Relaxed point defects in GeSi3 (P-4m2)

Each is one defect in a periodic cell, named by the atoms that it adds and removes. Nearby atoms may have rearranged, and its site needn't be the most stable one. Unless it was free, the lattice is the bulk crystal's, which may come from another functional.

One interstitial Cu atom (CuGe16Si48), relaxed in r2SCAN with the lattice free:
65
Lattice="-7.7683 -7.7683 0 -7.7683 7.7683 0 23.3049 0 -11.0308" pbc="T T T"
Ge 11.655 -0.013 -11.022
Ge 19.423 -0.013 -11.022
Ge 11.657 3.871 -11.028
Ge 19.421 3.871 -11.028
Si 15.539 -1.91 -9.658
Si 7.771 1.884 -9.658
Si 11.651 -5.837 -9.623
Si 7.771 -1.966 -9.616
Si 11.651 -1.957 -9.623
Si 11.659 1.932 -9.623
Si 15.539 1.94 -9.616
Si 11.659 5.811 -9.623
Si 9.713 -5.84 -8.269
Si 5.828 -1.954 -8.269
Si 9.713 -1.954 -8.269
Si 13.591 -1.949 -8.269
Si 5.823 1.923 -8.269
Si 9.719 1.923 -8.269
Si 13.596 1.929 -8.269
Cu 7.771 3.871 -8.269
Si 9.719 5.819 -8.269
Si 5.839 -3.897 -6.922
Si 9.702 -3.897 -6.922
Si 1.942 -0.009 -6.915
Si 5.831 -0.017 -6.915
Si 9.71 -0.017 -6.915
Si 13.599 -0.009 -6.915
Si 5.783 3.871 -6.881
Si 9.758 3.871 -6.881
Ge 0.002 -3.897 -5.474
Ge 3.935 -3.897 -5.476
Ge 0.002 -0.01 -5.511
Ge 3.887 -0.013 -5.516
Ge 7.771 -0.015 -5.511
Ge 0.002 3.871 -5.508
Ge 3.838 3.871 -5.476
Ge 3.887 7.755 -5.516
Si 0.002 -5.855 -4.093
Si -3.888 -1.944 -4.099
Si 0.002 -1.939 -4.093
Si 3.893 -1.944 -4.099
Si -3.875 1.918 -4.099
Si 0.002 1.929 -4.104
Si 3.88 1.918 -4.099
Si 0.002 5.813 -4.104
Si -1.945 -5.837 -2.754
Si -5.826 -1.95 -2.754
Si -1.945 -1.957 -2.754
Si 1.949 -1.957 -2.754
Si -5.819 1.931 -2.754
Si -1.938 1.924 -2.754
Si 1.942 1.924 -2.754
Si -1.938 5.818 -2.754
Si -5.808 -3.897 -1.415
Si -1.94 -3.897 -1.404
Si -9.719 -0.006 -1.409
Si -5.813 -0.006 -1.409
Si -1.951 -0.019 -1.409
Si 1.956 -0.019 -1.409
Si -5.824 3.871 -1.404
Si -1.955 3.871 -1.415
Ge -7.766 -3.897 -0.034
Ge 0.002 -0.061 -0.032
Ge -7.766 0.036 -0.032
Ge -7.766 3.871 0
